Relaxed structures from a DFT study of the fcc Cu(111) / about 10 Å of melt-quenched Ti2ON / fcc Cu(111) junction

They can include metastable forms and reference structures, such as a clean host or a free molecule. Learned potentials proposed many of the starting structures, and made any amorphous part.

The stack (Cu140N17O17Ti34, net moment 1.1 μB), relaxed in r2SCAN under constraints:
208
Lattice="8.7589 0 0 2.1897 8.8497 0 0 0 42" pbc="T T F"
Cu 2.92 0 6.5
Cu 7.299 0 6.5
Cu 0.73 1.264 6.5
Cu 5.109 1.264 6.5
Cu 2.92 2.528 6.5
Cu 7.299 2.528 6.5
Cu 5.109 3.793 6.5
Cu 9.489 3.793 6.5
Cu 2.92 5.057 6.5
Cu 7.299 5.057 6.5
Cu 5.109 6.321 6.5
Cu 9.489 6.321 6.5
Cu 2.92 7.585 6.5
Cu 7.299 7.585 6.5
Cu 1.46 0 8.564
Cu 5.839 0 8.564
Cu 3.65 1.264 8.564
Cu 8.029 1.264 8.564
Cu 1.46 2.528 8.564
Cu 5.839 2.528 8.564
Cu 3.65 3.793 8.564
Cu 8.029 3.793 8.564
Cu 1.46 5.057 8.564
Cu 5.839 5.057 8.564
Cu 3.65 6.321 8.564
Cu 8.029 6.321 8.564
Cu 5.839 7.585 8.564
Cu 10.219 7.585 8.564
Cu 2.183 1.26 10.63
Cu 6.568 1.268 10.63
Cu 4.366 2.514 10.592
Cu 8.786 2.536 10.618
Cu 2.195 3.797 10.624
Cu 6.586 3.802 10.581
Cu 4.374 5.077 10.597
Cu 8.785 5.064 10.625
Cu 2.188 6.338 10.633
Cu 6.579 6.326 10.62
Cu 4.366 7.6 10.634
Cu 8.758 7.596 10.649
Cu 6.558 8.843 10.621
Cu 8.751 0.012 10.661
Cu 5.112 3.776 12.547
Cu 7.363 2.55 12.622
Cu 7.347 5.049 12.644
Cu 2.904 0.006 12.717
Cu 5.081 1.237 12.666
Cu 0.738 1.277 12.734
Cu 2.903 2.51 12.683
Cu 9.525 3.803 12.736
Cu 2.92 5.056 12.676
Cu 5.108 6.341 12.659
Cu 9.491 6.337 12.721
Cu 2.894 7.579 12.744
Cu 7.273 7.608 12.707
Cu 7.273 0.011 12.759
Cu 5.921 2.527 14.524
Cu 3.745 3.736 14.643
Cu 5.869 4.987 14.557
Cu 7.939 6.373 14.717
Cu 1.421 0.004 14.778
Cu 3.638 1.3 14.845
Cu 8.031 1.315 14.791
Cu 1.479 5.096 14.842
Cu 3.696 6.228 14.781
Cu 5.781 0.044 14.946
Cu 1.487 2.586 14.925
Cu 8.089 3.828 14.865
Cu 5.775 7.631 14.876
Cu 10.139 7.6 14.906
Ti 5.252 2.386 16.885
Ti 5.61 5.921 16.856
Ti 2.89 4.202 16.971
Ti 9.001 6.109 17.039
Ti 2.995 7.171 16.997
Ti 7.575 0.132 17.211
Ti 2.984 0.26 17.248
O 0.921 0.466 17.449
O 7.32 5.323 17.526
Ti 8.998 2.441 17.58
N 6.974 2.046 17.686
N 4.779 4.153 17.773
N 2.127 5.69 18.122
N 4.379 1.206 18.203
O 2.173 2.781 18.218
N 4.844 7.311 18.197
O 8.539 7.774 18.264
Ti 6.645 3.874 18.647
Ti 4.106 5.557 19.128
Ti 5.983 0.963 19.344
N 8.588 3.392 19.345
Ti 10.05 7.089 19.327
Ti 3.55 8.571 19.302
Ti 1.578 4.295 19.449
O 8.027 0.298 19.49
Ti 3.24 1.844 19.738
O 6.136 5.544 19.887
Ti 6.267 7.56 20.176
O 6.386 2.739 20.354
N 3.303 3.991 20.647
N 9.4 5.652 20.571
O 2.963 6.992 20.605
Ti 8.39 1.918 20.777
O 1.637 1.103 20.863
Ti 7.728 4.696 20.862
N 4.607 0.832 20.974
O 7.546 7.016 21.747
Ti 4.903 2.93 21.893
O 5.052 7.491 21.904
Ti 3.943 5.672 22.064
Ti 3.147 8.418 22.057
N 7.891 0.141 22.189
N 8.621 3.325 22.174
Ti 1.898 3.544 22.196
Ti 9.961 6.719 22.208
N 6.001 4.58 22.346
Ti 5.94 0.064 22.394
Ti 3.158 0.735 22.463
N 2.176 5.252 23.145
Ti 6.372 6.3 23.146
N 6.029 2.007 23.24
N 3.282 2.55 23.475
Ti 7.32 3.495 23.538
O 6.577 8.673 23.793
O 1.518 0.221 23.862
N 9.18 7.349 23.889
O 4.565 5.987 24.014
Ti 8.107 0.081 24.428
O 7.664 5.32 24.365
Ti 3.439 4.327 24.5
Ti 4.799 1.636 24.636
O 8.425 2.059 24.562
Ti 1.533 2.168 24.715
Ti 9.586 5.514 24.753
Ti 4.208 7.585 25.001
Ti 7.76 7.592 25.17
O 6.388 0.517 25.346
N 1.774 3.929 25.599
Cu 2.496 7.692 26.912
Cu 4.814 3.87 26.958
Cu 2.592 5.228 27.018
Cu 2.549 0.163 27.077
Cu 2.62 2.635 27.062
Cu 9.136 3.897 27.112
Cu 6.947 5.198 27.083
Cu 6.879 0.126 27.233
Cu 0.368 1.322 27.156
Cu 6.928 2.682 27.16
Cu 4.723 6.405 27.207
Cu 9.068 6.459 27.207
Cu 4.693 1.397 27.286
Cu 6.773 7.681 27.391
Cu 3.3 3.921 29.139
Cu 1.059 0.095 29.187
Cu 3.24 1.394 29.248
Cu 7.657 1.398 29.207
Cu 1.108 2.648 29.178
Cu 5.474 2.667 29.231
Cu 7.688 3.924 29.16
Cu 5.479 5.166 29.196
Cu 9.87 5.168 29.202
Cu 3.227 6.44 29.164
Cu 9.836 7.714 29.212
Cu 5.453 0.128 29.295
Cu 7.651 6.428 29.278
Cu 5.382 7.717 29.322
Cu 3.993 0.13 31.311
Cu 8.369 0.126 31.276
Cu 1.792 1.377 31.275
Cu 6.197 1.396 31.297
Cu 4.003 2.661 31.278
Cu 8.386 2.655 31.263
Cu 1.825 3.903 31.266
Cu 6.206 3.918 31.266
Cu 3.996 5.181 31.25
Cu 8.389 5.164 31.277
Cu 1.803 6.438 31.271
Cu 6.181 6.439 31.297
Cu 3.96 7.697 31.301
Cu 8.38 7.701 31.306
Cu 2.539 0.127 33.34
Cu 6.919 0.127 33.34
Cu 0.349 1.391 33.34
Cu 4.729 1.391 33.34
Cu 2.539 2.655 33.34
Cu 6.919 2.655 33.34
Cu 4.729 3.919 33.34
Cu 9.108 3.919 33.34
Cu 2.539 5.184 33.34
Cu 6.919 5.184 33.34
Cu 4.729 6.448 33.34
Cu 9.108 6.448 33.34
Cu 2.539 7.712 33.34
Cu 6.919 7.712 33.34
Cu 1.079 0.127 35.404
Cu 5.459 0.127 35.404
Cu 3.269 1.391 35.404
Cu 7.649 1.391 35.404
Cu 1.079 2.655 35.404
Cu 5.459 2.655 35.404
Cu 3.269 3.919 35.404
Cu 7.649 3.919 35.404
Cu 5.459 5.184 35.404
Cu 9.838 5.184 35.404
Cu 3.269 6.448 35.404
Cu 7.649 6.448 35.404
Cu 5.459 7.712 35.404
Cu 9.838 7.712 35.404

The stack (Cu140N17O17Ti34, net moment 3.8 μB), relaxed in r2SCAN under constraints:
208
Lattice="8.7589 0 0 2.1897 8.8497 0 0 0 42" pbc="T T F"
Cu 2.92 0 6.5
Cu 7.299 0 6.5
Cu 0.73 1.264 6.5
Cu 5.109 1.264 6.5
Cu 2.92 2.528 6.5
Cu 7.299 2.528 6.5
Cu 5.109 3.793 6.5
Cu 9.489 3.793 6.5
Cu 2.92 5.057 6.5
Cu 7.299 5.057 6.5
Cu 5.109 6.321 6.5
Cu 9.489 6.321 6.5
Cu 2.92 7.585 6.5
Cu 7.299 7.585 6.5
Cu 1.46 0 8.564
Cu 5.839 0 8.564
Cu 3.65 1.264 8.564
Cu 8.029 1.264 8.564
Cu 1.46 2.528 8.564
Cu 5.839 2.528 8.564
Cu 3.65 3.793 8.564
Cu 8.029 3.793 8.564
Cu 1.46 5.057 8.564
Cu 5.839 5.057 8.564
Cu 3.65 6.321 8.564
Cu 8.029 6.321 8.564
Cu 5.839 7.585 8.564
Cu 10.219 7.585 8.564
Cu 0.01 0.008 10.632
Cu 6.559 1.252 10.593
Cu 4.365 2.532 10.608
Cu 8.773 2.525 10.609
Cu 2.214 3.785 10.623
Cu 6.553 3.784 10.594
Cu 8.78 5.048 10.607
Cu 4.375 5.074 10.627
Cu 2.192 6.323 10.633
Cu 6.553 6.338 10.603
Cu 4.373 7.605 10.637
Cu 8.756 7.565 10.634
Cu 6.553 8.842 10.63
Cu 2.196 1.27 10.683
Cu 5.074 1.279 12.623
Cu 7.307 2.501 12.604
Cu 9.572 3.766 12.65
Cu 7.293 5.064 12.56
Cu 9.486 8.844 12.641
Cu 5.063 3.784 12.651
Cu 2.907 5.025 12.721
Cu 5.087 6.347 12.691
Cu 9.494 6.265 12.73
Cu 2.896 7.574 12.697
Cu 7.273 7.574 12.703
Cu 0.722 1.273 12.756
Cu 2.92 2.51 12.814
Cu 5.102 8.843 12.785
Cu 8.104 3.845 14.478
Cu 5.822 0.101 14.604
Cu 5.919 2.587 14.64
Cu 5.885 5.037 14.586
Cu 3.607 6.289 14.711
Cu 10.143 7.594 14.73
Cu 8.01 6.336 14.752
Cu 3.56 8.8 14.793
Cu 3.646 1.232 14.925
Cu 7.981 1.24 14.861
Cu 3.698 3.718 14.939
Cu 1.44 2.433 15.028
Cu 5.752 7.52 14.959
Cu 1.372 4.987 15.141
N 3.124 5.092 16.313
Ti 8.115 3.009 16.773
Ti 7.558 8.135 16.824
Ti 5.142 2.086 16.947
Ti 5.053 5.384 17.077
Ti 2.397 6.741 17.073
N 5.798 7.447 17.129
Ti 2.619 0.337 17.229
O 6.894 4.585 17.204
Ti 8.612 5.62 17.551
N 9.306 7.446 17.57
Ti 7.746 0.462 17.673
Ti 2.336 3.774 17.677
O 3.042 8.549 17.713
O 4.471 3.624 17.965
O 6.698 2.197 18.175
N 9.106 3.689 18.383
O 3.933 6.346 18.482
O 2.333 1.803 18.598
Ti 7.176 4.02 19.121
Ti 5.971 7.082 19.09
O 2.672 4.41 19.533
N 7.856 5.882 19.462
Ti 0.59 1.944 19.575
Ti 3.148 7.773 19.614
N 8.041 0.412 19.68
Ti 8.932 7.577 19.7
Ti 4.496 4.381 19.891
Ti 3.384 0.935 20.036
Ti 6.153 1.39 20.006
Ti 9.677 4.722 20.182
N 7.154 8.537 20.259
N 4.468 2.474 20.479
O 5 6.258 20.712
N 1.852 6.856 20.797
O 1.603 0.275 20.905
O 6.424 4.054 20.961
N 1.131 2.936 21.144
Ti 7.095 5.87 21.302
Ti 8.199 0.143 21.763
Ti 7.986 3.113 21.915
O 6.555 1.531 21.998
N 8.676 4.977 21.98
Ti 7.674 8.536 22.337
Ti 1.751 1.585 22.431
Ti 4.42 2.656 22.498
Ti 9.829 6.395 22.497
Ti 4.514 6.523 22.612
O 6.371 7.153 22.645
N 4.624 4.624 22.993
N 8.827 1.422 23.402
O 2.811 6.513 23.547
N 9.348 8.104 23.549
O 4.385 8.436 23.613
N 2.605 2.823 23.741
N 4.755 0.816 23.802
O 7.404 3.394 23.916
Ti 6.801 1.402 24.143
Ti 3.014 4.685 24.344
O 9.722 5.063 24.365
Ti 2.556 8.414 24.403
Ti 9.361 3.053 24.579
Ti 5.933 4.481 24.569
Ti 5.986 7.963 24.563
O 7.009 6.202 24.882
Ti 8.813 6.653 24.953
Ti 3.99 2.085 25.071
N 4.344 4.027 25.618
Cu 7.611 1.074 26.738
Cu 7.536 8.704 26.886
Cu 0.999 2.314 26.972
Cu 7.594 3.585 27.021
Cu 9.687 4.904 27.041
Cu 3.094 6.227 27.03
Cu 3.159 8.681 26.961
Cu 3.136 1 27.084
Cu 5.516 2.32 27.077
Cu 3.057 3.649 27.085
Cu 7.432 6.135 27.1
Cu 5.283 7.426 27.1
Cu 9.724 7.46 27.065
Cu 5.285 4.876 27.161
Cu 1.687 1.075 29.115
Cu 6.097 1.055 29.078
Cu 3.897 2.344 29.081
Cu 8.253 2.314 29.074
Cu 1.666 3.596 29.1
Cu 6.078 3.604 29.144
Cu 8.236 4.869 29.103
Cu 1.672 6.14 29.116
Cu 6.028 6.133 29.144
Cu 3.853 7.42 29.128
Cu 8.248 7.41 29.087
Cu 6.089 8.659 29.135
Cu 10.455 8.688 29.088
Cu 3.83 4.89 29.152
Cu 4.61 1.077 31.165
Cu 8.982 1.07 31.177
Cu 2.417 2.337 31.165
Cu 6.793 2.328 31.167
Cu 4.595 3.602 31.174
Cu 8.973 3.593 31.152
Cu 2.392 4.859 31.185
Cu 6.788 4.864 31.189
Cu 4.591 6.134 31.19
Cu 8.97 6.122 31.164
Cu 2.401 7.392 31.173
Cu 6.793 7.387 31.176
Cu 4.605 8.66 31.176
Cu 8.981 8.653 31.161
Cu 3.138 1.071 33.23
Cu 7.517 1.071 33.23
Cu 0.948 2.335 33.23
Cu 5.328 2.335 33.23
Cu 3.138 3.599 33.23
Cu 7.517 3.599 33.23
Cu 5.328 4.864 33.23
Cu 9.707 4.864 33.23
Cu 3.138 6.128 33.23
Cu 7.517 6.128 33.23
Cu 5.328 7.392 33.23
Cu 9.707 7.392 33.23
Cu 3.138 8.656 33.23
Cu 7.517 8.656 33.23
Cu 1.678 1.071 35.294
Cu 6.058 1.071 35.294
Cu 3.868 2.335 35.294
Cu 8.247 2.335 35.294
Cu 1.678 3.599 35.294
Cu 6.058 3.599 35.294
Cu 3.868 4.864 35.294
Cu 8.247 4.864 35.294
Cu 1.678 6.128 35.294
Cu 6.058 6.128 35.294
Cu 3.868 7.392 35.294
Cu 8.247 7.392 35.294
Cu 6.058 8.656 35.294
Cu 10.437 8.656 35.294

One of the parted halves (Cu70), relaxed in r2SCAN with the first 28 atoms held:
70
Lattice="8.7589 0 0 2.1897 8.8497 0 0 0 42" pbc="T T F"
Cu 2.92 0 6.5
Cu 7.299 0 6.5
Cu 0.73 1.264 6.5
Cu 5.109 1.264 6.5
Cu 2.92 2.528 6.5
Cu 7.299 2.528 6.5
Cu 5.109 3.793 6.5
Cu 9.489 3.793 6.5
Cu 2.92 5.057 6.5
Cu 7.299 5.057 6.5
Cu 5.109 6.321 6.5
Cu 9.489 6.321 6.5
Cu 2.92 7.585 6.5
Cu 7.299 7.585 6.5
Cu 1.46 0 8.564
Cu 5.839 0 8.564
Cu 3.65 1.264 8.564
Cu 8.029 1.264 8.564
Cu 1.46 2.528 8.564
Cu 5.839 2.528 8.564
Cu 3.65 3.793 8.564
Cu 8.029 3.793 8.564
Cu 1.46 5.057 8.564
Cu 5.839 5.057 8.564
Cu 3.65 6.321 8.564
Cu 8.029 6.321 8.564
Cu 5.839 7.585 8.564
Cu 10.219 7.585 8.564
Cu 4.378 0.004 10.623
Cu 8.757 0.005 10.623
Cu 2.188 1.269 10.623
Cu 6.568 1.269 10.623
Cu 4.378 2.533 10.623
Cu 8.757 2.533 10.623
Cu 2.188 3.797 10.623
Cu 6.568 3.797 10.623
Cu 4.378 5.062 10.623
Cu 8.757 5.061 10.623
Cu 2.188 6.326 10.623
Cu 6.568 6.326 10.623
Cu 4.378 7.59 10.623
Cu 8.757 7.59 10.623
Cu 2.917 0.009 12.682
Cu 7.296 0.009 12.683
Cu 0.727 1.273 12.683
Cu 5.106 1.273 12.682
Cu 2.916 2.537 12.683
Cu 7.296 2.537 12.683
Cu 5.106 3.802 12.683
Cu 9.486 3.801 12.683
Cu 2.916 5.066 12.683
Cu 7.296 5.066 12.683
Cu 5.106 6.33 12.683
Cu 9.486 6.33 12.683
Cu 2.917 7.594 12.683
Cu 7.296 7.594 12.683
Cu 1.459 0.016 14.725
Cu 5.839 0.016 14.725
Cu 3.649 1.281 14.725
Cu 8.028 1.281 14.725
Cu 1.459 2.545 14.726
Cu 5.839 2.545 14.725
Cu 3.649 3.809 14.725
Cu 8.028 3.809 14.725
Cu 1.459 5.073 14.725
Cu 5.839 5.074 14.725
Cu 3.649 6.338 14.725
Cu 8.028 6.338 14.725
Cu 5.838 7.602 14.725
Cu 10.218 7.602 14.725

One of the parted halves (Cu70N17O17Ti34), relaxed in r2SCAN with the first 28 atoms held:
138
Lattice="8.7589 0 0 2.1897 8.8497 0 0 0 42" pbc="T T F"
Cu 1.233 0.139 33.151
Cu 5.612 0.139 33.151
Cu 3.422 1.403 33.151
Cu 7.802 1.403 33.151
Cu 1.233 2.667 33.151
Cu 5.612 2.667 33.151
Cu 3.422 3.931 33.151
Cu 7.802 3.931 33.151
Cu 5.612 5.196 33.151
Cu 9.992 5.196 33.151
Cu 3.422 6.46 33.151
Cu 7.802 6.46 33.151
Cu 5.612 7.724 33.151
Cu 9.992 7.724 33.151
Cu 4.152 0.139 35.215
Cu 8.532 0.139 35.215
Cu 1.963 1.403 35.215
Cu 6.342 1.403 35.215
Cu 4.152 2.667 35.215
Cu 8.532 2.667 35.215
Cu 1.963 3.931 35.215
Cu 6.342 3.931 35.215
Cu 4.152 5.196 35.215
Cu 8.532 5.196 35.215
Cu 1.963 6.46 35.215
Cu 6.342 6.46 35.215
Cu 4.152 7.724 35.215
Cu 8.532 7.724 35.215
O 8.119 6.115 16.922
Ti 1.13 2.213 17.008
O 8.354 3.587 17.122
O 5.408 6.222 17.286
Ti 7.08 7.708 17.332
O 5.284 3.373 17.42
N 2.49 3.575 17.368
Ti 6.806 4.784 17.546
Ti 6.427 1.751 17.599
Ti 9.769 5.047 17.565
N 2.445 6.532 17.623
Ti 4.187 7.861 17.606
O 8.332 1.212 17.708
Ti 3.739 1.842 17.825
Ti 3.825 4.987 17.787
N 8.439 8.707 18.146
Ti 10.262 8.139 18.377
N 5.793 8.509 18.615
O 3.225 8.562 19
Ti 8.403 2.864 19.147
N 9.419 4.782 19.42
Ti 2.357 3.342 19.541
Ti 5.651 6.472 19.594
N 4.05 4.99 19.706
Ti 5.159 0.334 19.809
N 3.861 1.96 19.922
Ti 5.528 3.328 19.926
Ti 2.336 0.523 20.078
N 1.014 2.014 20.178
O 10.017 7.624 20.16
Ti 2.172 5.923 20.301
O 7.481 7.206 20.465
Ti 7.966 5.132 20.811
N 7.517 3.233 20.856
N 4.592 7.547 21.065
O 6.061 5.552 21.418
O 2.433 4.197 21.455
Ti 4.226 5.168 21.9
Ti 9.12 7.754 21.895
Ti 6.653 1.849 22.022
Ti 9.199 2.367 21.998
N 5.133 3.302 22.013
N 5.315 0.297 22.105
Ti 3.96 1.788 22.094
Ti 6.306 7.452 22.098
O 2.094 1.123 22.238
O 8.205 0.526 22.308
N 2.2 6.603 22.483
Ti 3.404 8.138 22.465
Ti 9.929 4.97 22.747
O 8.232 6.044 22.653
N 7.562 2.713 23.621
O 1.557 3.145 23.575
Ti 5.625 3.333 23.991
O 4.505 5.051 23.979
O 6.494 7.276 24.044
O 9.053 7.974 24.176
Ti 4.995 0.378 24.326
Ti 2.143 1.31 24.342
N 4.026 2.172 24.274
Ti 7.959 0.77 24.412
N 3.236 8.511 24.547
Ti 1.968 6.928 24.623
Ti 8.064 6.273 24.738
Ti 4.7 6.949 24.672
Ti 2.927 4.105 24.808
N 9.818 5.171 24.829
Ti 8.799 3.404 24.91
Cu 1.186 0.031 26.638
Cu 3.473 1.343 26.822
Cu 5.61 5.216 26.845
Cu 5.681 0.176 26.935
Cu 7.842 1.505 26.897
Cu 1.338 2.577 26.913
Cu 5.648 2.664 26.858
Cu 9.934 5.196 26.874
Cu 3.403 6.355 26.931
Cu 7.705 4.035 27.05
Cu 5.657 7.763 26.956
Cu 3.49 3.868 27.149
Cu 9.948 7.75 27.056
Cu 7.755 6.538 27.161
Cu 4.128 7.727 28.946
Cu 4.187 0.129 29.019
Cu 8.571 0.177 28.975
Cu 1.995 1.361 28.962
Cu 6.381 1.415 29.011
Cu 4.183 2.598 29.045
Cu 8.551 2.694 29.008
Cu 1.942 3.925 29.025
Cu 6.297 3.93 29.048
Cu 1.956 6.44 29.019
Cu 4.153 5.2 29.073
Cu 8.538 5.205 29.076
Cu 6.291 6.457 29.08
Cu 8.547 7.757 29.115
Cu 2.697 0.126 31.066
Cu 7.099 0.149 31.098
Cu 0.519 1.405 31.067
Cu 4.899 1.39 31.103
Cu 2.692 2.653 31.069
Cu 7.079 2.666 31.085
Cu 4.869 3.918 31.11
Cu 9.262 3.925 31.109
Cu 2.683 5.187 31.095
Cu 7.067 5.188 31.099
Cu 4.861 6.467 31.107
Cu 9.268 6.459 31.114
Cu 2.693 7.727 31.063
Cu 7.066 7.72 31.112

One of the parted halves (Cu70N17O17Ti34, net moment 0.1 μB), relaxed in r2SCAN with the first 28 atoms held:
138
Lattice="8.7589 0 0 2.1897 8.8497 0 0 0 42" pbc="T T F"
Cu 1.233 0.139 33.151
Cu 5.612 0.139 33.151
Cu 3.422 1.403 33.151
Cu 7.802 1.403 33.151
Cu 1.233 2.667 33.151
Cu 5.612 2.667 33.151
Cu 3.422 3.931 33.151
Cu 7.802 3.931 33.151
Cu 5.612 5.196 33.151
Cu 9.992 5.196 33.151
Cu 3.422 6.46 33.151
Cu 7.802 6.46 33.151
Cu 5.612 7.724 33.151
Cu 9.992 7.724 33.151
Cu 4.152 0.139 35.215
Cu 8.532 0.139 35.215
Cu 1.963 1.403 35.215
Cu 6.342 1.403 35.215
Cu 4.152 2.667 35.215
Cu 8.532 2.667 35.215
Cu 1.963 3.931 35.215
Cu 6.342 3.931 35.215
Cu 4.152 5.196 35.215
Cu 8.532 5.196 35.215
Cu 1.963 6.46 35.215
Cu 6.342 6.46 35.215
Cu 4.152 7.724 35.215
Cu 8.532 7.724 35.215
O 8.263 6.261 16.938
Ti 1.255 2.36 16.961
O 8.5 3.741 17.106
O 5.545 6.365 17.29
Ti 7.194 7.825 17.314
O 5.417 3.538 17.389
N 2.62 3.724 17.382
Ti 6.577 1.942 17.578
Ti 6.946 4.927 17.559
Ti 9.91 5.193 17.56
N 2.578 6.682 17.639
Ti 4.313 7.977 17.591
O 8.454 1.391 17.714
Ti 3.881 2.018 17.819
Ti 3.964 5.13 17.791
N 6.354 0.053 18.079
Ti 10.38 8.312 18.357
N 5.917 8.673 18.597
O 3.357 8.751 18.953
Ti 8.541 3.04 19.156
N 9.552 4.937 19.417
Ti 2.508 3.51 19.562
Ti 5.771 6.622 19.59
N 4.194 5.148 19.717
Ti 5.29 0.492 19.796
N 4.001 2.113 19.918
Ti 5.656 3.485 19.944
Ti 2.465 0.688 20.062
O 10.143 7.8 20.128
N 1.154 2.182 20.164
Ti 2.302 6.093 20.274
O 7.602 7.37 20.438
N 7.649 3.391 20.846
Ti 8.094 5.302 20.804
N 4.725 7.717 21.053
O 6.192 5.715 21.422
O 2.56 4.36 21.45
Ti 4.346 5.34 21.893
Ti 9.254 7.923 21.882
Ti 6.785 2.004 22.011
Ti 9.335 2.536 22.002
N 5.265 3.463 22.006
N 5.446 0.456 22.092
Ti 4.091 1.946 22.094
Ti 6.443 7.608 22.095
O 2.225 1.291 22.236
O 8.345 0.692 22.287
N 2.342 6.766 22.468
Ti 3.54 8.303 22.456
O 8.369 6.228 22.627
Ti 1.304 5.143 22.738
N 7.701 2.867 23.597
O 1.696 3.317 23.583
Ti 5.762 3.491 23.978
O 4.653 5.207 23.98
O 6.617 7.45 24.047
O 9.183 8.148 24.143
Ti 5.135 0.547 24.319
N 4.163 2.336 24.259
Ti 8.094 0.936 24.382
Ti 2.274 1.476 24.352
N 3.364 8.669 24.535
Ti 2.094 7.099 24.629
Ti 4.819 7.097 24.668
Ti 3.054 4.305 24.798
N 9.918 5.343 24.821
Ti 8.186 6.45 24.753
Ti 8.915 3.58 24.887
Cu 1.203 0.066 26.629
Cu 5.646 2.654 26.834
Cu 5.665 0.15 26.949
Cu 3.476 1.325 26.862
Cu 7.827 1.511 26.888
Cu 1.323 2.597 26.89
Cu 5.607 5.195 26.851
Cu 9.968 5.231 26.885
Cu 3.443 6.389 26.911
Cu 7.729 4.019 27.032
Cu 5.662 7.746 27.008
Cu 9.951 7.775 27.048
Cu 3.472 3.855 27.134
Cu 7.745 6.496 27.166
Cu 4.186 0.13 29.047
Cu 8.57 0.182 28.974
Cu 1.992 1.371 28.956
Cu 6.376 1.413 29.004
Cu 4.186 2.605 29.044
Cu 8.552 2.688 29.007
Cu 1.942 3.927 29.024
Cu 6.304 3.928 29.035
Cu 1.964 6.449 29.012
Cu 4.126 7.735 28.962
Cu 4.15 5.2 29.057
Cu 8.546 5.195 29.077
Cu 6.292 6.452 29.096
Cu 8.544 7.745 29.107
Cu 2.694 0.129 31.073
Cu 7.096 0.147 31.091
Cu 0.519 1.404 31.069
Cu 4.9 1.393 31.106
Cu 2.693 2.655 31.068
Cu 7.078 2.665 31.081
Cu 4.872 3.922 31.104
Cu 9.264 3.921 31.109
Cu 2.684 5.188 31.092
Cu 7.069 5.186 31.099
Cu 4.858 6.465 31.107
Cu 9.269 6.455 31.112
Cu 2.69 7.728 31.064
Cu 7.069 7.719 31.119

One of the parted halves (Cu70N17O17Ti34), relaxed in r2SCAN with the first 28 atoms held:
138
Lattice="8.7589 0 0 2.1897 8.8497 0 0 0 42" pbc="T T F"
Cu 2.92 0 6.5
Cu 7.299 0 6.5
Cu 0.73 1.264 6.5
Cu 5.109 1.264 6.5
Cu 2.92 2.528 6.5
Cu 7.299 2.528 6.5
Cu 5.109 3.793 6.5
Cu 9.489 3.793 6.5
Cu 2.92 5.057 6.5
Cu 7.299 5.057 6.5
Cu 5.109 6.321 6.5
Cu 9.489 6.321 6.5
Cu 2.92 7.585 6.5
Cu 7.299 7.585 6.5
Cu 1.46 0 8.564
Cu 5.839 0 8.564
Cu 3.65 1.264 8.564
Cu 8.029 1.264 8.564
Cu 1.46 2.528 8.564
Cu 5.839 2.528 8.564
Cu 3.65 3.793 8.564
Cu 8.029 3.793 8.564
Cu 1.46 5.057 8.564
Cu 5.839 5.057 8.564
Cu 3.65 6.321 8.564
Cu 8.029 6.321 8.564
Cu 5.839 7.585 8.564
Cu 10.219 7.585 8.564
Cu 8.746 0.015 10.635
Cu 2.185 1.259 10.63
Cu 6.561 1.278 10.635
Cu 4.366 2.519 10.607
Cu 8.776 2.536 10.629
Cu 2.187 3.787 10.625
Cu 6.586 3.805 10.594
Cu 4.369 5.07 10.593
Cu 8.784 5.056 10.622
Cu 2.182 6.333 10.615
Cu 6.585 6.326 10.624
Cu 4.37 7.6 10.622
Cu 8.754 7.592 10.641
Cu 6.567 8.843 10.639
Cu 5.12 3.796 12.568
Cu 5.115 6.335 12.628
Cu 7.257 0.017 12.705
Cu 0.722 1.265 12.718
Cu 5.07 1.257 12.698
Cu 2.895 2.508 12.694
Cu 7.343 2.56 12.664
Cu 2.893 5.051 12.651
Cu 7.375 5.05 12.664
Cu 9.479 6.32 12.708
Cu 2.88 7.582 12.685
Cu 5.097 8.849 12.715
Cu 9.503 3.792 12.766
Cu 7.287 7.586 12.752
Cu 5.893 2.58 14.598
Cu 3.732 3.787 14.629
Cu 5.928 5.038 14.55
Cu 3.68 6.261 14.675
Cu 7.981 1.278 14.765
Cu 10.096 7.605 14.773
Cu 3.583 8.798 14.753
Cu 5.749 0.067 14.885
Cu 3.568 1.291 14.887
Cu 1.429 2.52 14.872
Cu 1.465 5.097 14.863
Cu 7.988 6.355 14.87
Cu 5.781 7.616 14.866
Cu 8.084 3.8 15.092
Ti 5.295 5.752 16.828
Ti 5.052 2.088 16.936
Ti 2.696 3.831 16.901
Ti 2.669 6.882 16.898
Ti 9.453 8.615 17.227
Ti 2.584 0.368 17.277
O 0.501 0.267 17.385
Ti 8.688 2.3 17.434
Ti 8.649 5.396 17.352
N 6.771 1.716 17.74
N 4.556 3.888 17.709
O 6.807 5.4 17.828
N 4.467 7.185 18.043
O 1.933 2.313 18.114
N 1.926 5.375 18.064
N 4.153 0.942 18.339
O 8.424 7.363 18.278
Ti 6.382 3.623 18.676
N 8.396 3.694 18.892
Ti 3.86 5.387 18.939
Ti 3.188 8.341 19.183
Ti 1.523 3.84 19.306
Ti 5.774 0.588 19.376
Ti 9.905 6.699 19.422
O 9.907 8.811 19.561
Ti 3.024 1.244 20.01
O 5.582 5.229 20.086
O 6.336 2.332 20.302
O 1.072 1.04 20.537
O 2.98 6.75 20.522
Ti 5.991 7.225 20.472
N 3.336 3.293 20.741
Ti 7.955 4.549 20.757
N 9.774 5.158 20.833
N 4.543 0.251 21.075
Ti 7.906 1.279 21.216
O 7.425 6.336 21.641
Ti 4.365 4.808 21.669
Ti 3.534 8.283 21.807
Ti 5.1 2.134 21.89
N 8.528 3.102 21.906
Ti 1.755 3.604 22.082
N 10.267 8.358 22.099
Ti 1.716 6.392 22.284
O 4.997 6.888 22.307
Ti 8.259 8.183 22.275
N 5.822 3.977 22.702
Ti 3.516 0.108 22.863
N 6.699 1.361 23.025
N 2.994 4.942 23.116
Ti 6.514 5.77 23.464
N 3.784 1.886 23.647
Ti 7.609 3.166 23.577
O 3.81 8.733 23.853
Ti 3.66 6.668 24.047
O 6.956 7.809 23.958
Ti 8.209 0.084 24.071
Ti 4.181 3.788 24.341
Ti 5.528 0.923 24.464
Ti 1.921 1.971 24.534
Ti 1.467 4.778 24.542
O 8.158 5.039 24.476
N 1.767 6.819 24.546
O 8.758 1.91 24.727
O 5.111 5.581 24.814
Ti 8.612 7.047 24.799
N 2.559 3.493 25.456
O 8.93 8.831 25.549
